Relaxed structures from a DFT study of the reaction P(SiH3)3(g) → P(SiH3)2* + SiH3* (dissociative adsorption) at the two atoms of one dimer (bare Si and bare Si) on otherwise H-covered Si(001)-2×1

They can include metastable forms and reference structures, such as a clean host or a free molecule. Learned potentials proposed many of the starting structures, and made any amorphous part.

A slab (H55PSi115), relaxed in r2SCAN+rVV10 with the first 64 atoms held:
171
Lattice="15.3748 0 0 0 15.3748 0 0 0 27.5" pbc="T T F"
H 1.922 0.789 6
H 5.766 0.789 6
H 9.609 0.789 6
H 13.453 0.789 6
H 1.922 3.055 6
H 5.766 3.055 6
H 9.609 3.055 6
H 13.453 3.055 6
H 1.922 4.633 6
H 5.766 4.633 6
H 9.609 4.633 6
H 13.453 4.633 6
H 1.922 6.899 6
H 5.766 6.899 6
H 9.609 6.899 6
H 13.453 6.899 6
H 1.922 8.476 6
H 5.766 8.476 6
H 9.609 8.476 6
H 13.453 8.476 6
H 1.922 10.742 6
H 5.766 10.742 6
H 9.609 10.742 6
H 13.453 10.742 6
H 1.922 12.32 6
H 5.766 12.32 6
H 9.609 12.32 6
H 13.453 12.32 6
H 1.922 14.586 6
H 5.766 14.586 6
H 9.609 14.586 6
H 13.453 14.586 6
Si 1.922 1.922 6.968
Si 5.766 1.922 6.968
Si 9.609 1.922 6.968
Si 13.453 1.922 6.968
Si 1.922 5.766 6.968
Si 5.766 5.766 6.968
Si 9.609 5.766 6.968
Si 13.453 5.766 6.968
Si 1.922 9.609 6.968
Si 5.766 9.609 6.968
Si 9.609 9.609 6.968
Si 13.453 9.609 6.968
Si 1.922 13.453 6.968
Si 5.766 13.453 6.968
Si 9.609 13.453 6.968
Si 13.453 13.453 6.968
Si 0 1.922 8.327
Si 3.844 1.922 8.327
Si 7.687 1.922 8.327
Si 11.531 1.922 8.327
Si 0 5.766 8.327
Si 3.844 5.766 8.327
Si 7.687 5.766 8.327
Si 11.531 5.766 8.327
Si 0 9.609 8.327
Si 3.844 9.609 8.327
Si 7.687 9.609 8.327
Si 11.531 9.609 8.327
Si 0 13.453 8.327
Si 3.844 13.453 8.327
Si 7.687 13.453 8.327
Si 11.531 13.453 8.327
Si 3.878 -0.001 9.684
Si 7.656 0 9.682
Si 11.567 -0.001 9.68
Si 15.345 0 9.681
Si 3.876 3.845 9.685
Si 7.655 3.843 9.683
Si 11.56 3.845 9.686
Si 15.335 3.844 9.685
Si 3.877 7.687 9.686
Si 7.66 7.687 9.686
Si 11.565 7.686 9.686
Si 15.338 7.687 9.684
Si 3.876 11.531 9.684
Si 7.656 11.531 9.683
Si 11.565 11.532 9.682
Si 15.338 11.53 9.685
Si 1.923 0 10.957
Si 9.613 0 10.951
Si 1.918 3.842 10.955
Si 9.604 3.851 10.963
Si 1.92 7.686 10.956
Si 9.61 7.685 10.965
Si 1.921 11.53 10.957
Si 9.611 11.532 10.954
Si 13.457 0.002 11.119
Si 5.769 3.846 11.127
Si 13.447 3.852 11.132
Si 5.77 7.688 11.126
Si 13.454 7.685 11.129
Si 5.767 11.53 11.125
Si 13.45 11.522 11.13
Si 5.767 15.373 11.125
Si 1.923 1.922 12.273
Si 9.62 1.92 12.263
Si 1.913 5.763 12.271
Si 9.629 5.769 12.294
Si 1.917 9.608 12.273
Si 9.649 9.611 12.27
Si 1.922 13.452 12.272
Si 9.615 13.455 12.265
Si 5.767 1.921 12.524
Si 13.453 1.922 12.521
Si 5.77 5.77 12.533
Si 13.425 5.77 12.541
Si 5.769 9.608 12.529
Si 13.43 9.601 12.536
Si 5.769 13.45 12.529
Si 13.455 13.455 12.514
Si 7.806 1.914 13.748
Si 7.82 9.623 13.744
Si 0.108 1.922 13.764
Si 3.737 1.921 13.766
Si 11.427 1.927 13.764
Si 0.095 5.764 13.761
Si 3.731 5.759 13.757
Si 7.799 5.761 13.789
Si 11.409 5.847 13.812
Si 11.417 9.519 13.805
Si 0.097 9.605 13.759
Si 3.733 9.609 13.767
Si 0.105 13.454 13.761
Si 3.735 13.453 13.766
Si 7.805 13.455 13.764
Si 11.43 13.452 13.754
Si 8.621 7.702 14.863
Si 0.716 0 14.983
Si 3.124 -0.001 14.985
Si 8.417 0.002 14.981
Si 10.825 -0.001 14.978
Si 0.712 3.846 14.983
Si 3.121 3.842 14.983
Si 8.438 3.823 14.968
Si 10.846 3.867 14.97
Si 0.704 7.684 14.98
Si 3.109 7.678 14.968
Si 0.702 11.528 14.977
Si 3.108 11.533 14.98
Si 8.459 11.535 14.963
Si 10.865 11.508 14.954
Si 10.997 7.684 15.275
H 5.595 9.808 16.072
H 3.659 -0.001 16.38
H 7.878 0.006 16.375
H 0.183 3.842 16.38
H 3.658 3.848 16.378
H 7.889 3.772 16.355
H 11.346 3.834 16.38
H 0.185 7.686 16.381
H 3.643 7.658 16.366
H 0.176 11.531 16.376
H 3.629 11.539 16.383
H 7.933 11.525 16.366
H 11.376 11.558 16.358
H 0.182 15.373 16.378
H 11.356 15.37 16.374
P 7.809 7.945 17.051
H 6.024 5.487 17.405
Si 6.078 9.383 17.401
H 10.107 9.869 17.729
Si 7.138 6.096 18.163
H 5.04 8.649 18.159
H 6.588 10.517 18.201
H 8.303 5.199 18.296
Si 9.453 8.73 18.402
H 10.367 7.627 18.755
H 6.683 6.563 19.494
H 8.721 9.189 19.613

A slab (H55PSi115), relaxed in r2SCAN+rVV10 with the first 64 atoms held:
171
Lattice="15.3748 0 0 0 15.3748 0 0 0 27.5" pbc="T T F"
H 1.922 0.789 6
H 5.766 0.789 6
H 9.609 0.789 6
H 13.453 0.789 6
H 1.922 3.055 6
H 5.766 3.055 6
H 9.609 3.055 6
H 13.453 3.055 6
H 1.922 4.633 6
H 5.766 4.633 6
H 9.609 4.633 6
H 13.453 4.633 6
H 1.922 6.899 6
H 5.766 6.899 6
H 9.609 6.899 6
H 13.453 6.899 6
H 1.922 8.476 6
H 5.766 8.476 6
H 9.609 8.476 6
H 13.453 8.476 6
H 1.922 10.742 6
H 5.766 10.742 6
H 9.609 10.742 6
H 13.453 10.742 6
H 1.922 12.32 6
H 5.766 12.32 6
H 9.609 12.32 6
H 13.453 12.32 6
H 1.922 14.586 6
H 5.766 14.586 6
H 9.609 14.586 6
H 13.453 14.586 6
Si 1.922 1.922 6.968
Si 5.766 1.922 6.968
Si 9.609 1.922 6.968
Si 13.453 1.922 6.968
Si 1.922 5.766 6.968
Si 5.766 5.766 6.968
Si 9.609 5.766 6.968
Si 13.453 5.766 6.968
Si 1.922 9.609 6.968
Si 5.766 9.609 6.968
Si 9.609 9.609 6.968
Si 13.453 9.609 6.968
Si 1.922 13.453 6.968
Si 5.766 13.453 6.968
Si 9.609 13.453 6.968
Si 13.453 13.453 6.968
Si 0 1.922 8.327
Si 3.844 1.922 8.327
Si 7.687 1.922 8.327
Si 11.531 1.922 8.327
Si 0 5.766 8.327
Si 3.844 5.766 8.327
Si 7.687 5.766 8.327
Si 11.531 5.766 8.327
Si 0 9.609 8.327
Si 3.844 9.609 8.327
Si 7.687 9.609 8.327
Si 11.531 9.609 8.327
Si 0 13.453 8.327
Si 3.844 13.453 8.327
Si 7.687 13.453 8.327
Si 11.531 13.453 8.327
Si 3.878 0.001 9.684
Si 7.656 0 9.683
Si 11.567 0.001 9.68
Si 15.344 0 9.681
Si 3.876 3.844 9.684
Si 7.656 3.843 9.683
Si 11.565 3.843 9.682
Si 15.338 3.845 9.685
Si 3.877 7.688 9.686
Si 7.66 7.687 9.686
Si 11.565 7.689 9.686
Si 15.338 7.688 9.684
Si 3.877 11.53 9.685
Si 7.655 11.531 9.683
Si 11.56 11.529 9.686
Si 15.335 11.53 9.685
Si 1.923 0 10.957
Si 9.613 0 10.952
Si 1.921 3.845 10.956
Si 9.61 3.843 10.954
Si 1.92 7.688 10.956
Si 9.611 7.69 10.964
Si 1.918 11.533 10.955
Si 9.605 11.523 10.962
Si 5.768 0.002 11.125
Si 5.767 3.844 11.124
Si 13.45 3.852 11.13
Si 5.77 7.687 11.126
Si 13.453 7.69 11.129
Si 5.769 11.529 11.127
Si 13.447 11.523 11.131
Si 13.456 15.373 11.119
Si 1.922 1.923 12.272
Si 9.615 1.921 12.267
Si 1.917 5.766 12.273
Si 9.649 5.763 12.27
Si 1.913 9.612 12.27
Si 9.63 9.605 12.293
Si 1.923 13.453 12.273
Si 9.62 13.454 12.263
Si 5.769 1.925 12.529
Si 13.455 1.92 12.515
Si 5.769 5.766 12.528
Si 13.43 5.773 12.536
Si 5.77 9.605 12.533
Si 13.426 9.605 12.54
Si 5.767 13.453 12.524
Si 13.453 13.452 12.521
Si 7.82 5.752 13.744
Si 7.806 13.46 13.748
Si 0.105 1.92 13.761
Si 3.735 1.922 13.766
Si 7.805 1.92 13.766
Si 11.43 1.924 13.756
Si 0.097 5.769 13.759
Si 3.733 5.766 13.766
Si 11.417 5.855 13.804
Si 11.41 9.527 13.812
Si 0.096 9.61 13.761
Si 3.731 9.616 13.757
Si 7.8 9.614 13.787
Si 11.427 13.447 13.764
Si 0.108 13.453 13.764
Si 3.737 13.455 13.766
Si 8.621 7.673 14.863
Si 0.716 0 14.983
Si 3.124 0.001 14.986
Si 10.825 0.001 14.977
Si 0.703 3.846 14.977
Si 3.109 3.842 14.98
Si 8.459 3.841 14.965
Si 10.864 3.868 14.955
Si 0.705 7.69 14.98
Si 3.111 7.696 14.967
Si 0.711 11.529 14.982
Si 3.12 11.533 14.981
Si 10.847 11.507 14.971
Si 8.439 11.551 14.968
Si 8.417 15.372 14.981
Si 10.998 7.69 15.274
H 5.64 5.517 16.084
H 0.183 0.001 16.378
H 3.658 0.002 16.381
H 11.355 0.004 16.374
H 0.177 3.843 16.376
H 3.63 3.838 16.383
H 11.373 3.819 16.36
H 7.934 3.851 16.368
H 0.187 7.687 16.381
H 3.644 7.712 16.365
H 0.182 11.534 16.379
H 3.653 11.528 16.378
H 11.345 11.54 16.381
H 7.89 11.601 16.356
H 7.879 15.362 16.374
P 7.802 7.442 17.05
H 6.011 9.909 17.347
Si 6.097 5.977 17.411
H 10.099 5.541 17.783
H 5.034 6.704 18.141
Si 7.095 9.292 18.141
H 6.618 4.868 18.238
H 8.258 10.185 18.319
Si 9.451 6.704 18.419
H 10.366 7.818 18.732
H 6.595 8.82 19.455
H 8.722 6.286 19.646
